Relaxed surfaces of Y5Si4 (P21/c)

Miller indices refer to the conventional cell with roughly a = 14.7 Å, b = 7.7 Å, c = 7.5 Å, beta = 94.3°. A slab's termination, or an adsorbate's site, needn't be the most stable one. Unless it was free, the lattice is the bulk crystal's, which may come from another functional.

A (211) slab (80 Si and 100 Y atoms, net moment 21.2 μB), relaxed in r2SCAN:
180
Lattice="10.7589 0 0 0.5849 18.6451 0 0 0 37.9265" pbc="T T F"
Y 6.291 13.461 7.696
Y 7.072 10.146 8.736
Y 10.836 10.47 8.717
Y 8.969 15.498 8.778
Si 8.776 12.608 8.89
Y 4.157 3.303 9.208
Si 6.019 15.841 9.35
Y 3.419 14.387 9.469
Y 1.178 5.118 9.648
Si 1.025 16.037 9.673
Si 4.861 11.794 9.817
Si 0.795 8 9.916
Y 10.348 0.126 10.019
Si 2.431 11.719 10.002
Si 1.753 2.115 10.115
Y 3.555 8.748 10.12
Y 3.968 18.247 10.072
Si 6.307 7.739 10.151
Si 3.81 5.628 10.798
Si 8.898 11.109 10.842
Y 10.923 13.39 10.856
Si 5.541 1.52 11.11
Si 8.034 1.504 11.14
Y 7.007 4.408 11.115
Y 6.928 13.536 11.12
Y 8.944 8.073 11.251
Si 9.746 5.393 11.436
Si 10.08 16.198 11.385
Y 7.439 17.444 11.424
Si 4.892 15.85 11.546
Y 6.253 10.141 11.918
Y 0.913 10.151 11.922
Si 1.588 0.587 12.255
Y 10.443 2.893 12.296
Y 3.455 3.214 12.564
Y 2.062 16.23 12.586
Y 1.587 6.759 12.686
Y 3.641 12.398 12.688
Y 5.383 7.022 12.829
Si 3.525 9.346 13.084
Y 4.778 18.448 13.381
Y 10.184 18.472 13.37
Si 0.775 12.717 13.64
Y 6.871 1.841 13.804
Y 8.968 11.193 13.755
Si 6.439 12.506 13.907
Si 6.21 4.633 14.084
Si 7.771 8.512 14.089
Si 10.278 8.511 14.087
Y 9.485 15.041 14.133
Y 9.011 5.569 14.237
Y 5.634 15.271 14.26
Si 1.2 4.364 14.388
Si 7.587 17.469 14.407
Si 3.55 7.815 15.043
Si 9.384 2.244 15.088
Y 5.532 10.017 15.23
Y 1.559 1.068 15.269
Y 1.667 10.292 15.333
Si 4.351 2.005 15.384
Si 0.827 16.776 15.393
Si 3.387 16.776 15.371
Si 4.723 12.777 15.594
Y 3.706 4.8 15.667
Si 10.396 12.643 15.784
Y 2.192 14.103 15.77
Y 0.974 6.84 16.08
Y 6.404 6.827 16.118
Si 7.612 15.928 16.448
Y 5.736 18.246 16.659
Y 7.529 12.929 16.81
Y 9.488 18.494 16.76
Y 7.151 3.477 16.911
Y 9.095 9.039 16.889
Y 0.138 3.721 17.063
Si 9.021 6.041 17.264
Y 4.887 15.116 17.623
Y 10.217 15.146 17.587
Y 3.675 7.874 17.945
Si 6.248 9.356 17.9
Y 2.141 17.166 18.05
Si 1.141 9.191 18.111
Si 0.965 1.324 18.326
Si 2.485 5.198 18.345
Si 5.046 5.201 18.318
Y 3.747 2.284 18.445
Y 4.174 11.684 18.37
Y 11.094 11.949 18.477
Si 6.699 1.101 18.587
Si 2.298 14.162 18.675
Si 9.046 4.483 19.252
Si 4.645 17.544 19.339
Y 0.25 6.696 19.45
Y 7.597 16.361 19.481
Y 7.17 6.961 19.556
Si 6.297 13.444 19.609
Si 8.858 13.447 19.581
Si 10.379 17.321 19.601
Si 10.203 9.454 19.816
Y 9.202 1.479 19.877
Si 5.095 9.289 20.026
Y 7.669 10.771 19.981
Y 1.127 3.499 20.339
Y 6.457 3.529 20.303
Si 2.323 12.605 20.663
Y 11.205 14.924 20.864
Y 2.249 9.606 21.038
Y 4.193 15.168 21.015
Y 3.815 5.716 21.117
Y 1.856 0.152 21.166
Y 5.607 0.399 21.267
Si 3.732 2.717 21.478
Y 4.94 11.818 21.809
Y 10.37 11.805 21.846
Si 0.948 6.002 22.143
Y 9.152 4.543 22.156
Si 6.621 5.869 22.333
Y 7.638 13.845 22.26
Si 10.517 1.869 22.534
Si 6.993 16.64 22.542
Si 7.957 1.869 22.555
Y 9.677 8.353 22.594
Y 5.812 8.628 22.696
Y 9.784 17.577 22.658
Si 1.959 16.401 22.839
Si 7.793 10.83 22.883
Si 3.757 1.176 23.519
Si 10.143 14.281 23.539
Y 5.71 3.375 23.667
Y 2.333 13.076 23.69
Y 1.859 3.604 23.793
Si 1.066 10.134 23.84
Si 3.572 10.133 23.837
Si 5.134 14.013 23.843
Si 4.905 6.139 24.02
Y 4.472 16.804 24.123
Y 2.376 7.452 24.172
Si 10.568 5.928 24.287
Y 6.565 0.198 24.546
Y 1.16 0.173 24.557
Si 7.819 9.299 24.843
Y 5.961 11.623 25.097
Y 7.703 6.247 25.238
Y 9.757 11.886 25.241
Y 9.282 2.415 25.34
Y 7.889 15.431 25.363
Y 0.901 15.752 25.631
Si 9.756 18.058 25.672
Y 5.091 8.504 26.009
Y 10.431 8.494 26.005
Si 6.451 2.795 26.38
Y 3.905 1.201 26.503
Si 1.264 2.447 26.542
Si 1.598 13.252 26.491
Y 2.4 10.572 26.676
Y 4.416 5.109 26.807
Y 4.336 14.237 26.812
Si 3.31 17.141 26.786
Si 5.802 17.125 26.817
Y 0.421 5.255 27.071
Si 2.446 7.536 27.085
Si 7.533 13.017 27.129
Y 7.789 9.897 27.807
Si 5.037 10.906 27.775
Si 9.591 16.53 27.811
Y 7.376 0.398 27.855
Si 8.912 6.926 27.924
Y 0.995 18.519 27.907
Si 10.549 10.645 28.011
Si 6.483 6.851 28.11
Si 10.318 2.608 28.253
Y 10.166 13.527 28.279
Y 7.925 4.258 28.457
Si 5.325 2.804 28.576
Y 7.187 15.342 28.719
Si 2.568 6.037 29.036
Y 2.375 3.147 29.148
Y 0.507 8.175 29.209
Y 4.272 8.499 29.191
Y 5.053 5.184 30.231

A (31-2) slab (64 Si and 80 Y atoms, net moment 5.3 μB), relaxed in r2SCAN with the first 64 atoms held:
144
Lattice="17.1059 0 0 4.0657 17.2533 0 0 0 27.2748" pbc="T T F"
Si 6.223 6.177 11.501
Y 12.235 8.475 11.516
Si 10.397 6.104 11.61
Y 15.827 0.006 11.717
Si 8.037 2.416 11.819
Y 17.939 8.592 11.777
Y 14.974 3.749 11.886
Y 3.082 5.993 11.954
Si 14.871 9.369 12.134
Si 4.141 14.497 12.098
Si 8.584 14.494 12.095
Y 15.982 16.674 12.109
Y 10.432 17.024 12.095
Y 8.408 8.337 12.184
Y 13.006 11.828 12.222
Y 10.982 3.142 12.311
Y 5.432 3.492 12.297
Si 12.83 5.671 12.311
Si 17.273 5.668 12.308
Si 6.543 10.797 12.272
Y 18.332 14.172 12.452
Y 6.44 16.416 12.52
Si 9.311 0.496 12.587
Y 3.475 11.574 12.629
Y 1.521 2.906 12.689
Si 11.017 14.061 12.796
Y 9.179 11.69 12.89
Si 15.191 13.988 12.905
Si 13.51 1.615 13.101
Y 8.24 5.11 13.367
Si 3.306 8.585 13.388
Y 16.536 11.379 13.388
Y 15.091 6.994 13.887
Si 11.215 9.787 13.887
Y 6.281 13.263 13.908
Si 18.117 16.758 14.174
Si 16.436 4.385 14.37
Y 5.342 6.683 14.385
Si 3.504 4.312 14.479
Y 11.046 6.799 14.646
Y 13 15.467 14.586
Si 1.144 0.623 14.688
Y 8.081 1.956 14.755
Y 13.295 4.2 14.823
Si 7.978 7.576 15.003
Si 14.354 12.704 14.967
Si 18.797 12.702 14.964
Y 9.089 14.881 14.978
Y 20.645 15.231 14.964
Y 18.621 6.545 15.053
Si 16.756 9.004 15.141
Y 6.113 10.035 15.091
Y 4.089 1.349 15.18
Y 15.645 1.699 15.166
Si 5.937 3.878 15.18
Si 10.38 3.876 15.177
Y 11.439 12.38 15.321
Y 16.653 14.624 15.389
Y 13.688 9.781 15.497
Si 6.484 15.957 15.456
Y 11.734 1.113 15.558
Si 4.124 12.268 15.665
Y 19.392 9.897 15.759
Si 8.298 12.195 15.774
Y 20.025 17.063 8.227
Y 11.908 10.539 8.256
Y 19.44 9.928 8.503
Si 17.631 11.986 8.457
Si 12.946 8.023 8.653
Si 14.989 4.099 9.003
Y 4.898 5.57 9.029
Y 10.009 7.791 8.989
Si 17.437 7.812 8.968
Si 10.704 3.201 9.069
Y 5.721 1.819 9.232
Y 7.488 10.311 9.35
Si 10.963 16.373 9.333
Si 15.69 16.448 9.27
Y 1.738 1.191 9.437
Y 12.422 5.272 9.431
Y 15.554 10.184 9.431
Si 4.667 11.28 9.374
Si 13.356 12.556 9.414
Y 8.134 16.015 9.423
Y 13.188 1.67 9.469
Y 17.851 4.874 9.523
Si 2.606 7.28 9.45
Si 7.152 7.389 9.531
Y 19.938 13.543 9.504
Y 9.377 0.879 9.593
Si 16.26 2.253 9.733
Y 16.002 13.649 9.92
Si 4.889 15.763 9.898
Y 8.412 4.648 9.955
Y 10.386 13.373 9.951
Si 17.958 15.941 9.969
Si 3.323 3.443 10.247
Y 15.122 6.884 10.247
Si 10.15 10.351 10.431
Y 6.361 13.238 10.536
Si 18.082 11.586 10.834
Y 13.173 15.078 10.826
Y 4.844 8.748 10.913
Si 3.86 1.277 11.372
Si 10.661 17.096 15.903
Y 1.348 3.294 16.449
Si 13.545 6.786 16.44
Y 9.677 9.624 16.362
Y 8.16 5.135 16.738
Si 4.371 8.021 16.844
Y 16.505 11.489 17.028
Si 11.198 14.93 17.028
Si 13.669 2.431 17.306
Y 4.135 5 17.324
Y 6.109 13.725 17.32
Si 9.632 2.609 17.377
Y 15.625 4.724 17.354
Si 15.367 16.12 17.541
Y 1.079 0.24 17.682
Si 7.37 10.984 17.744
Y 11.689 4.829 17.771
Y 16.073 8.189 17.844
Si 11.915 11.092 17.825
Y 19.205 13.101 17.844
Y 13.776 13.499 17.751
Y 18.439 16.703 17.805
Y 12.783 17.181 17.838
Si 3.558 2 17.941
Y 6.387 2.358 17.852
Si 18.271 5.817 17.86
Si 9.854 7.092 17.901
Y 7.033 8.062 17.925
Si 15.937 1.925 18.004
Y 8.8 16.554 18.043
Y 9.623 12.802 18.245
Si 3.817 15.172 18.205
Y 4.512 10.582 18.285
Si 14.19 10.56 18.307
Si 16.638 14.274 18.272
Si 18.681 10.35 18.622
Si 13.996 6.387 18.818
Y 12.187 8.445 18.772
Y 11.602 1.31 19.048
Y 2.613 7.834 19.019

A (32-1) slab (64 Si and 80 Y atoms, net moment 12.2 μB), relaxed in r2SCAN with the first 66 atoms held:
144
Lattice="16.9163 0 0 -2.2324 17.5847 0 0 0 26.4836" pbc="T T F"
Si -0.038 3.086 11.02
Si 8.683 15.598 11.218
Y 11.494 4.306 11.321
Y 10.45 13.051 11.257
Y -0.824 13.43 11.303
Si 4.477 15.623 11.256
Y 15.547 0.559 11.502
Si 8.843 1.897 11.553
Si 12.904 7.109 11.571
Si 15.01 10.771 11.617
Y 1.452 15.956 11.596
Y 6.043 0.976 11.7
Y 2.101 4.843 11.7
Y 4.82 9.778 11.707
Si 0.329 7.232 11.756
Y 11.584 0.849 11.937
Y 7.642 4.716 11.937
Y 6.633 13.5 11.93
Si 11.124 16.045 11.882
Y 10.001 7.321 12.041
Si 13.36 12.506 12.02
Si 4.842 3.795 12.084
Y 15.055 5.133 12.135
Si -1.45 16.168 12.066
Y 2.191 1.387 12.316
Y 12.277 9.847 12.334
Si 2.77 7.679 12.419
Si 6.976 7.654 12.381
Y 1.003 10.226 12.381
Si 13.724 2.607 12.617
Y 8.42 10.252 12.941
Y 6.527 16.876 12.977
Si 1.359 13.253 13.141
Si 3.379 11.921 13.343
Y 15.127 8.298 13.507
Y 13.234 14.923 13.543
Si 10.162 4.983 13.867
Y 3.734 14.948 14.103
Y 9.376 15.327 14.149
Si 1.967 17.495 14.064
Si 14.678 17.521 14.102
Y 4.779 6.203 14.168
Y 8.831 2.457 14.349
Y 13.885 0.268 14.442
Si 2.128 3.795 14.399
Si 6.188 9.007 14.418
Y 16.244 2.874 14.546
Y 12.302 6.74 14.546
Si 8.294 12.668 14.463
Si 10.53 9.129 14.602
Y 15.021 11.675 14.554
Si 6.641 0.358 14.728
Y 4.869 2.747 14.784
Y 0.927 6.614 14.784
Y -0.083 15.397 14.776
Si 10.983 0.481 14.912
Si 15.043 5.692 14.931
Y 3.286 9.219 14.888
Si 6.644 14.404 14.867
Y 8.339 7.03 14.981
Y 12.392 3.284 15.162
Si 0.26 9.551 15.227
Y 5.562 11.745 15.18
Y 11.204 12.124 15.227
Si 12.971 9.577 15.266
Si 7.008 4.504 15.463
Y 11.822 4.429 7.815
Si -0.229 8.539 7.835
Y 9.781 11.18 7.891
Si 6.776 1.106 8.533
Y 0.38 11.208 8.5
Y 5.706 11.593 8.55
Si -1.417 13.595 8.493
Si 11.09 13.641 8.472
Y 3.114 16.281 8.618
Si 15.679 0.13 8.666
Y 1.215 2.346 8.717
Y 8.237 14.076 8.653
Si 2.587 5.004 8.812
Y -0.294 5.582 8.815
Y 8.752 3.009 8.928
Si 4.793 8.916 8.919
Si 11.516 1.923 9.025
Si 0.888 14.133 9.045
Y 10.602 16.792 8.978
Si 7.266 5.539 9.136
Y 11.597 7.951 9.083
Y -0.869 16.448 9.084
Y 4.896 3.207 9.177
Y 13.398 11.611 9.164
Si 5.379 14.41 9.304
Y 14.329 2.76 9.431
Si 9.633 5.799 9.445
Y 2.048 7.917 9.356
Si 3.149 10.577 9.433
Si 13.642 5.703 9.534
Y 7.65 8.438 9.538
Y 6.708 17.13 9.541
Si 3.47 0.688 9.729
Y 13.253 14.951 9.841
Y 15.115 8.353 10.08
Si 8.049 11.449 10.261
Y 4.897 6.387 10.385
Si 10.054 10.046 10.489
Y 3.036 13.071 10.629
Y 1.702 12.104 15.854
Si 11.6 15.128 15.994
Y 2.073 1.203 16.099
Si 13.605 13.725 16.223
Y 6.539 16.822 16.404
Y 8.401 10.224 16.642
Si 3.5 6.902 16.754
Si 10.244 1.887 16.95
Y 14.946 8.045 16.943
Y 14.004 16.736 16.946
Si 14.253 1.79 17.039
Y 9.557 4.83 17.053
Si 1.588 14.597 17.051
Y 2.69 17.257 17.128
Si -0.641 10.765 17.18
Si 16.62 2.051 17.347
Y 2.074 4.383 17.306
Y 8.256 13.564 17.319
Y 5.607 8.726 17.399
Si 3.85 11.041 17.439
Y 10.056 17.223 17.4
Si 12.37 5.666 17.459
Y 11.052 8.382 17.506
Y 15.134 4.58 17.556
Si -0.056 16.258 17.565
Y 7.264 2.008 17.669
Si 4.383 2.586 17.672
Y 5.755 5.244 17.767
Si 8.207 7.46 17.818
Y 13.417 11.099 17.83
Y 1.624 8.894 17.865
Y -0.968 13.581 17.934
Si 0.194 6.484 17.95
Si 10.564 11.534 18.011
Si 6.155 11.579 17.991
Y 4.358 13.967 17.984
Y 11.873 13.994 18.593
Si 4.966 16.635 18.649
Y 12.064 3.161 18.669

A (21-1) slab (48 Si and 60 Y atoms, net moment 17.5 μB), relaxed in r2SCAN:
108
Lattice="10.7589 0 0 0.9847 17.6985 0 0 0 30.1033" pbc="T T F"
Y 6.7 5.623 7.65
Y 9.305 3.477 8.734
Si 6.419 3.144 8.813
Si 9.152 6.34 8.884
Y 11.184 8.469 8.887
Y 7.466 8.738 8.932
Y 5.365 15.238 9.241
Si 1.395 2.786 9.414
Y 3.839 4.387 9.479
Y 2.361 13.426 9.826
Si 5.238 7.05 9.871
Si 2.782 7.145 9.962
Y 3.51 0.94 10.238
Y 10.601 0.513 10.255
Y 3.962 9.895 10.408
Si 1.172 10.858 10.407
Si 2.902 16.147 10.436
Si 6.714 11.084 10.496
Y 0.501 5.375 10.744
Si 5.011 12.778 10.717
Si 9.301 7.658 10.96
Y 7.32 5.212 11.123
Si 10.747 12.792 11.326
Y 7.897 13.907 11.267
Si 9.153 16.706 11.313
Y 6.99 1.699 11.352
Si 6.675 16.705 11.368
Si 9.54 3.033 11.653
Y 9.282 10.446 11.68
Si 4.522 3.24 12.003
Y 1.288 8.415 12.157
Y 6.653 8.411 12.159
Y 11.451 15.275 12.359
Si 2.703 17.552 12.47
Y 3.928 6.235 12.708
Y 4.516 15.029 12.718
Y 1.711 2.853 12.901
Y 2.105 11.723 13.149
Si 3.928 9.236 13.308
Y 5.869 11.525 13.266
Y 4.386 0.684 13.542
Y 9.729 0.697 13.496
Si 1.142 5.798 13.521
Si 6.907 6.029 13.911
Y 9.421 7.343 13.984
Y 8.058 16.34 14.014
Si 8.164 10.016 14.385
Si 10.715 10.007 14.417
Y 9.089 3.92 14.494
Y 9.546 12.834 14.591
Si 6.667 13.89 14.631
Si 7.189 1.461 14.745
Y 5.323 3.759 14.689
Si 1.557 14.074 14.927
Si 10.587 15.729 15.176
Y 5.835 8.346 15.414
Si 3.97 10.643 15.359
Si 5.476 15.913 15.472
Y 2.597 16.969 15.513
Y 2.07 8.184 15.609
Si 0.444 2.097 15.687
Si 2.995 2.089 15.718
Y 1.738 4.761 16.119
Y 4.085 13.463 16.089
Si 4.252 6.075 16.192
Si 10.017 6.306 16.582
Y 1.43 11.408 16.607
Y 6.773 11.421 16.561
Y 5.29 0.579 16.837
Si 7.23 2.869 16.795
Y 9.054 0.381 16.954
Y 9.448 9.252 17.202
Y 7.23 5.869 17.395
Y 7.627 14.774 17.385
Si 9.44 12.251 17.633
Y 11.451 14.528 17.744
Y 4.505 3.693 17.944
Y 9.87 3.689 17.946
Si 6.637 8.865 18.101
Y 1.877 1.658 18.423
Si 1.619 9.071 18.45
Si 5.469 13.098 18.735
Y 4.169 10.405 18.751
Si 2.99 13.097 18.79
Y 4.247 15.896 18.836
Si 1.397 17.011 18.777
Y 3.839 6.893 18.98
Si 1.858 4.446 19.143
Y 10.657 6.73 19.359
Si 7.132 17.025 19.386
Si 4.445 1.021 19.607
Si 9.987 1.246 19.696
Y 7.197 2.209 19.695
Si 9.241 13.656 19.667
Y 11.317 11.591 19.848
Y 7.649 11.165 19.865
Si 8.377 4.96 20.141
Si 5.92 5.054 20.232
Y 9.782 16.377 20.277
Y 7.32 7.717 20.624
Si 9.764 9.318 20.69
Y 6.778 14.565 20.862
Y 3.693 3.367 21.171
Y 10.733 3.636 21.217
Si 2.007 5.764 21.219
Si 4.739 8.96 21.29
Y 1.854 8.627 21.369
Y 4.458 6.482 22.453

A (110) slab (32 Si and 40 Y atoms, net moment 5 μB), relaxed in r2SCAN with the first 26 atoms held:
72
Lattice="7.5367 0 0 1.1203 16.5238 0 0 0 28.6868" pbc="T T F"
Y 4.031 4.505 11.975
Y 0.924 12.782 12.011
Si 6.535 15.196 12.024
Si 7.067 6.923 12.072
Si 1.59 6.033 13.001
Si 3.242 14.284 13.049
Y 0.197 0.175 13.062
Y 4.626 8.451 13.098
Si 6.232 2.808 13.35
Si 6.193 11.016 13.378
Y 3.965 0.681 14.026
Y 0.857 8.921 13.993
Y 1.603 3.175 14.238
Y 3.285 11.539 14.184
Y 5.803 13.793 14.449
Y 6.654 5.541 14.574
Si 4.421 3.651 14.964
Si 8.005 11.866 14.988
Y 2.885 6.053 15.549
Y 2.035 14.412 15.629
Si 3.299 8.897 15.833
Si 1.647 0.681 15.852
Si 5.358 7.627 16.039
Si 7.011 15.843 16.02
Y 6.622 2.112 16.243
Y 5.772 10.471 16.323
Y 6.726 2.131 7.855
Y 5.562 10.65 7.99
Si 4.743 0.287 8.261
Si 7.561 8.667 8.253
Y 2.926 2.434 8.684
Y 1.828 10.911 8.779
Si 3.258 5.199 9.248
Si 2.87 13.436 9.156
Y 7.905 15.044 9.286
Si 5.338 4.03 9.43
Y 5.592 6.947 9.389
Si 7.055 12.312 9.534
Si 0.674 1.177 10.128
Y 1.912 7.441 10.245
Si 4.137 9.396 10.182
Y 4.008 15.67 10.443
Y 5.381 1.377 10.883
Y 7.007 9.751 10.877
Y 0.282 4.066 11.069
Y 4.632 12.306 11.109
Si 2.45 1.913 11.662
Si 2.39 10.122 11.695
Si 0.68 4.633 16.871
Si 4.213 12.881 16.867
Y 2.842 2.677 17.412
Y 1.987 10.911 17.472
Y 7.09 13.349 17.61
Y 5.339 5.011 17.658
Y 7.809 7.496 17.82
Y 4.745 15.864 17.853
Si 2.465 5.455 18.448
Si 2.479 13.81 18.537
Si 5.456 2.252 18.839
Y 4.181 8.116 18.847
Y 8.488 16.388 18.789
Si 6.879 10.387 18.934
Y 7.768 3.775 19.688
Y 4.616 12.019 19.723
Si 2.018 1.456 20.009
Si 6.124 6.246 20.121
Si 6.226 14.482 20.105
Si 2.566 10.01 20.279
Y 3.914 3.892 20.464
Y 0.941 12.454 20.58
Y 7.766 8.583 20.908
Y 3.611 15.293 20.992

A (211) slab (48 Si and 60 Y atoms, net moment 6.7 μB), relaxed in r2SCAN:
108
Lattice="10.7589 0 0 0.5849 18.6451 0 0 0 27.9181" pbc="T T F"
Y 10.798 10.516 7.919
Y 7.027 10.315 7.969
Si 8.818 12.619 8.142
Y 8.927 15.492 8.068
Y 9.297 3.235 8.378
Y 4.105 3.251 8.422
Si 1.36 2.359 8.554
Si 5.931 16.018 8.603
Y 3.499 14.4 8.675
Y 1.274 5.347 8.787
Si 1.032 15.938 8.938
Si 0.821 8.111 9.139
Si 4.752 11.744 9.177
Si 2.371 11.774 9.223
Y 10.424 0.028 9.27
Y 3.881 18.387 9.302
Si 6.298 7.844 9.354
Y 3.572 8.83 9.366
Si 3.806 5.593 10.032
Si 8.881 11.146 10.069
Y 10.918 13.384 10.103
Y 6.815 13.544 10.173
Si 8.194 1.529 10.328
Si 5.384 1.552 10.361
Y 6.802 4.448 10.381
Si 9.635 5.266 10.395
Y 8.949 8.049 10.407
Si 10.073 16.167 10.641
Y 7.452 17.521 10.589
Si 4.88 15.935 10.763
Y 0.89 10.169 11.155
Y 6.263 10.173 11.154
Y 10.631 2.891 11.51
Si 1.551 0.496 11.591
Y 2.072 16.207 11.845
Y 3.504 3.238 11.862
Y 1.61 6.785 11.923
Y 3.617 12.378 11.936
Y 5.386 7.069 12.049
Si 3.513 9.348 12.341
Y 4.763 18.475 12.581
Y 10.191 18.487 12.603
Si 0.752 12.706 12.883
Y 6.896 1.838 12.964
Y 8.957 11.203 12.967
Si 6.431 12.531 13.098
Si 6.165 4.624 13.308
Si 7.757 8.509 13.273
Si 10.274 8.505 13.255
Y 8.999 5.563 13.392
Y 9.506 15.042 13.361
Y 5.601 15.283 13.448
Si 7.59 17.477 13.597
Si 1.156 4.376 13.66
Si 9.403 2.292 14.259
Si 3.554 7.836 14.321
Y 1.56 1.105 14.526
Y 5.543 10.03 14.47
Si 4.394 2.044 14.61
Y 1.638 10.271 14.557
Si 3.387 16.803 14.645
Si 0.87 16.808 14.663
Si 4.713 12.781 14.82
Y 3.663 4.829 14.954
Si 10.392 12.607 15.035
Y 2.187 14.109 14.951
Y 0.953 6.826 15.315
Y 6.38 6.837 15.337
Si 7.631 15.965 15.577
Y 5.758 18.244 15.869
Y 7.527 12.934 15.982
Y 9.534 18.528 15.995
Y 7.055 3.43 16.056
Y 9.072 9.105 16.073
Si 9.008 6.171 16.328
Y 10.686 3.776 16.408
Y 4.881 15.139 16.764
Y 10.254 15.143 16.763
Si 6.263 9.378 17.155
Y 3.692 7.792 17.329
Si 1.071 9.146 17.277
Si 0.924 1.401 17.523
Y 3.757 2.22 17.538
Y 2.195 17.263 17.512
Si 2.365 5.139 17.59
Si 5.175 5.115 17.557
Y 4.328 11.769 17.745
Y 10.984 11.929 17.815
Si 2.263 14.166 17.85
Si 6.753 1.075 17.886
Y 10.894 6.64 18.648
Y 7.262 6.926 18.616
Y 7.572 16.482 18.553
Si 4.846 17.468 18.564
Si 8.772 13.539 18.695
Si 6.392 13.569 18.742
Si 10.323 17.201 18.779
Si 10.112 9.374 18.98
Y 9.285 1.321 19.131
Y 7.645 10.912 19.243
Si 5.213 9.295 19.315
Si 9.199 4.308 19.364
Y 1.262 3.433 19.54
Y 6.454 3.416 19.496
Y 2.217 9.82 19.85
Si 2.326 12.693 19.776
Y 4.117 14.997 19.949
Y 11.105 14.797 19.999

A (012) slab (64 Si and 80 Y atoms, net moment 7.6 μB), relaxed in r2SCAN with the first 52 atoms held:
144
Lattice="14.6744 0 0 -0.5754 17.0963 0 0 0 29.136" pbc="T T F"
Y 1.652 1.584 12.111
Si 0.478 4.182 12.088
Y 3.424 4.543 12.21
Y 5.456 1.802 12.294
Y 1.213 7.277 12.255
Si 10.809 3.519 12.424
Si 10.664 7.96 12.423
Si 6.52 4.445 12.538
Y 5.544 7.359 12.51
Y 0.925 14.847 12.734
Si 7.867 0.288 12.778
Y 10.962 0.607 12.901
Y 5.257 14.998 12.955
Si 10.521 10.389 13.245
Si 13.909 0.483 13.262
Si 3.148 12.735 13.448
Si 10.376 14.561 13.376
Si 0.19 9.717 13.562
Si 3.002 16.906 13.579
Y 3.137 9.592 13.923
Y 8.267 12.298 13.869
Si 6.232 9.911 14.046
Y 12.598 12.449 14.09
Y 8.555 2.841 14.314
Si 7.579 5.755 14.286
Si 3.436 2.24 14.401
Si 3.29 6.68 14.4
Y 8.643 8.397 14.53
Y 12.886 2.923 14.569
Y 10.675 5.656 14.614
Si 13.621 6.017 14.736
Y 12.447 8.615 14.713
Y 1.365 4.433 14.9
Y 8.355 15.956 15.015
Y 5.168 4.443 15.184
Y 12.159 15.966 15.299
Y 1.077 11.784 15.486
Si -0.097 14.382 15.463
Y 1.213 0.38 15.63
Y 2.849 14.743 15.585
Y 4.88 12.002 15.669
Si 10.664 1.063 15.798
Si 10.234 13.719 15.799
Y 5.544 0.462 15.885
Si 5.944 14.644 15.913
Y 0.925 7.95 16.109
Si 7.292 10.488 16.153
Y 5.257 8.102 16.33
Y 10.387 10.807 16.276
Si 10.521 3.493 16.62
Si 13.333 10.682 16.636
Si 10.376 7.664 16.751
Si 3.712 3.381 7.936
Si 3.481 15.902 7.86
Y 2.067 1.046 8.163
Y 5.611 1.217 8.397
Y 8.971 12.54 8.373
Si 0.689 11.396 8.501
Y 12.697 12.476 8.631
Y 3.494 11.551 8.667
Y 1.465 8.668 8.769
Y 5.41 8.696 8.918
Si 6.409 11.482 9.135
Y 1.2 14.221 9.147
Si 10.65 14.76 9.053
Si 10.763 10.447 9.213
Y 5.539 14.356 9.339
Y 1.455 4.802 9.443
Y 10.872 7.408 9.398
Y 5.678 4.907 9.624
Si 7.58 7.233 9.732
Si 13.984 7.27 9.823
Si 11.089 0.034 9.966
Si 10.929 4.268 10.117
Si 3.713 2.487 10.153
Si 3.477 6.822 10.207
Si 0.256 16.69 10.216
Y 8.964 2.044 10.495
Y 3.166 16.495 10.61
Y 13.069 2.196 10.676
Si 6.195 16.859 10.683
Si 7.547 12.672 10.949
Si 3.387 9.18 10.965
Y 8.491 9.731 10.961
Si 3.299 13.553 11.092
Y 8.633 15.296 11.123
Y 12.897 9.709 11.179
Y 12.514 15.53 11.218
Y 10.686 12.538 11.27
Si 13.653 12.899 11.327
Y 1.372 11.314 11.464
Y 8.931 5.741 11.637
Y 5.143 11.34 11.79
Y 12.722 5.775 11.875
Si 3.142 5.914 16.84
Si 0.195 2.806 16.936
Si 2.976 10.025 17.03
Y 8.349 5.344 17.233
Y 3.148 2.759 17.259
Si 6.308 2.995 17.348
Y 12.584 5.484 17.47
Si 7.064 15.936 17.639
Y 7.931 13.008 17.708
Si 2.736 16.915 17.727
Si 2.823 12.413 17.864
Y 12.38 13.107 17.871
Y 10.144 15.832 17.941
Y 8.705 1.469 17.977
Si 13.155 16.28 18.065
Y 12.452 1.733 18.159
Y 0.828 14.645 18.296
Y 8.379 8.996 18.392
Y 4.623 14.664 18.527
Y 12.132 9.055 18.647
Y 1.018 4.799 18.925
Y 4.928 5.058 18.947
Si -0.03 7.509 18.871
Y 2.833 7.904 19.09
Y 0.515 10.649 19.061
Y 5.103 10.729 19.15
Si 10.112 11.207 19.194
Si 10.285 6.76 19.265
Si 5.832 7.78 19.332
Y 1.128 1.116 19.435
Si 7.366 3.596 19.486
Y 5.168 1.304 19.631
Si 10.047 13.558 19.902
Y 10.38 3.705 20.049
Si 2.646 16.164 20.039
Si 10.438 0.539 20.104
Si 3.077 3.15 20.064
Si 13.217 3.769 20.063
Si -0.42 13.192 20.387
Y 7.855 15.411 20.409
Si 5.935 13.197 20.492
Y 12.195 15.448 20.547
Y 7.836 6.218 20.727
Y 2.627 13.215 20.73
Y 12.853 6.431 20.889
Si 7.073 9.039 20.961
Y 8.108 11.679 21.247
Si 12.905 9.241 21.401
Y 12.02 11.821 21.383
Y 10.117 8.844 21.475
